Relaxed structures: Pm-3m KZnF3(100) on Fd-3m Si(100)

1 cell of KZnF3(100) on 1 of Si(100), with [001] along [011]; the film is strained by −4.8% and −4.8% in the plane and +4.4% along its normal. The learned potential PET-MAD placed the film on the substrate, for up to three pairs of terminations. DFT then relaxed up to 6 Å on each side of the interface, with the rest of the substrate held and the rest of the film rigid, and the same atoms of each slab alone.

The interface (15 F, 2 H, 5 K, 17 Si and 5 Zn atoms), relaxed in r2SCAN+rVV10:
44
Lattice="3.8403 0 0 0 3.8403 0 0 0 57.6" pbc="T T F"
H 1.923 1.659 6.761
H 1.915 3.691 7.911
Si 1.92 2.223 8.134
Si 3.839 1.895 9.426
Si 0 3.818 10.782
Si 1.92 0.002 12.138
Si 1.92 1.92 13.493
Si 0 1.92 14.85
Si 0 0 16.208
Si 1.92 0 17.566
Si 1.92 1.92 18.924
Si 0 1.92 20.281
Si 0 0 21.639
Si 1.92 0 22.997
Si 1.92 1.92 24.355
Si 0 1.919 25.719
Si 0.016 3.839 27.084
Si 1.952 3.838 28.479
Si 1.31 1.917 29.677
F 2.239 1.92 31.354
Zn 0.263 1.91 31.891
F 0.283 3.832 32.328
F 0.263 1.91 34.051
K 2.19 3.828 34.128
Zn 0.269 1.908 36.154
F 2.189 1.907 36.154
F 0.27 3.828 36.187
F 0.272 1.907 38.257
K 2.193 3.827 38.257
Zn 0.272 1.907 40.362
F 2.193 1.907 40.362
F 0.272 3.827 40.362
F 0.272 1.907 42.467
K 2.193 3.827 42.467
Zn 0.272 1.907 44.573
F 2.193 1.907 44.573
F 0.272 3.827 44.573
F 0.271 1.905 46.669
K 2.191 3.823 46.653
F 2.189 1.903 48.747
F 0.27 3.826 48.746
Zn 0.268 1.906 48.778
K 2.19 3.825 50.749
F 0.268 1.905 50.856

The strained slab of Pm-3m KZnF3(100) alone (15 F, 5 K and 5 Zn atoms), relaxed in r2SCAN+rVV10:
25
Lattice="3.8403 0 0 0 3.8403 0 0 0 32" pbc="T T F"
F 2.216 1.9 6.543
F 0.295 3.822 6.536
Zn 0.296 1.902 6.642
K 2.219 3.819 8.614
F 0.298 1.9 8.68
Zn 0.3 1.902 10.778
F 2.22 1.898 10.764
F 0.299 3.822 10.765
F 0.303 1.901 12.864
K 2.223 3.821 12.864
Zn 0.303 1.901 14.97
F 2.223 1.901 14.97
F 0.303 3.821 14.97
F 0.303 1.901 17.075
K 2.223 3.821 17.075
Zn 0.303 1.901 19.181
F 2.223 1.901 19.181
F 0.303 3.821 19.181
F 0.301 1.899 21.277
K 2.221 3.817 21.261
Zn 0.299 1.9 23.386
F 2.22 1.897 23.355
F 0.3 3.82 23.354
K 2.22 3.819 25.357
F 0.298 1.898 25.464

The interface (15 F, 2 H, 5 K, 17 Si and 5 Zn atoms), relaxed in r2SCAN+rVV10:
44
Lattice="3.8403 0 0 0 3.8403 0 0 0 57.6" pbc="T T F"
H 1.923 1.659 6.884
H 1.915 3.691 8.034
Si 1.92 2.223 8.258
Si 3.839 1.895 9.549
Si 0 3.818 10.905
Si 1.92 0.002 12.261
Si 1.92 1.92 13.616
Si 0 1.92 14.974
Si 0 0 16.331
Si 1.92 0 17.689
Si 1.92 1.92 19.047
Si 0 1.92 20.405
Si 0 0 21.762
Si 1.92 0 23.12
Si 1.92 1.92 24.478
Si 0 1.92 25.842
Si 0.005 3.84 27.213
Si 1.897 3.839 28.612
Si 2.773 1.919 29.7
F 2.048 1.917 31.896
K 0.244 3.838 31.99
F 0.194 1.917 34.04
Zn 2.114 1.917 34.002
F 2.132 3.837 34.019
F 2.115 1.916 36.101
K 0.197 3.835 36.111
F 0.198 1.914 38.196
Zn 2.118 1.914 38.196
F 2.118 3.835 38.196
F 2.118 1.914 40.301
K 0.198 3.835 40.301
F 0.198 1.914 42.406
Zn 2.118 1.914 42.406
F 2.118 3.835 42.406
F 2.118 1.914 44.511
K 0.198 3.835 44.511
F 0.195 1.913 46.612
Zn 2.115 1.916 46.598
F 2.114 3.836 46.611
F 2.115 1.914 48.695
K 0.195 3.834 48.757
Zn 2.113 1.917 50.734
F 0.193 1.914 50.832
F 2.111 3.836 50.838

The strained slab of Pm-3m KZnF3(100) alone (15 F, 5 K and 5 Zn atoms), relaxed in r2SCAN+rVV10:
25
Lattice="3.8403 0 0 0 3.8403 0 0 0 32" pbc="T T F"
F 2.152 1.898 6.537
K 0.235 3.815 6.646
F 0.232 1.895 8.648
Zn 2.153 1.9 8.615
F 2.152 3.819 8.646
F 2.152 1.902 10.727
K 0.231 3.82 10.743
F 0.232 1.903 12.82
Zn 2.152 1.903 12.82
F 2.152 3.823 12.82
F 2.152 1.903 14.926
K 0.232 3.823 14.926
F 0.232 1.903 17.031
Zn 2.152 1.903 17.031
F 2.152 3.823 17.031
F 2.152 1.903 19.137
K 0.232 3.823 19.137
F 0.229 1.902 21.237
Zn 2.15 1.905 21.223
F 2.148 3.824 21.236
F 2.149 1.903 23.32
K 0.229 3.823 23.382
Zn 2.147 1.905 25.359
F 0.227 1.903 25.457
F 2.146 3.825 25.463
